Relaxed crystal structures

La2Co2Ag (P4/mbm), relaxed in r2SCAN:
{"group": "P4/mbm", "cell": {"a": 7.667, "c": 3.828}, "sites": [["La", "4h", 0.1857, 0.6857, 0.5], ["Co", "4g", 0.3962, 0.8962, 0], ["Ag", "2a", 0, 0, 0]]}

VCo (I41/amd), relaxed in r2SCAN:
{"group": "I4_1/amd", "origin": 1, "cell": {"a": 3.472, "c": 7.789}, "sites": [["V", "4a", 0, 0, 0], ["Co", "4b", 0, 0, 0.5]]}
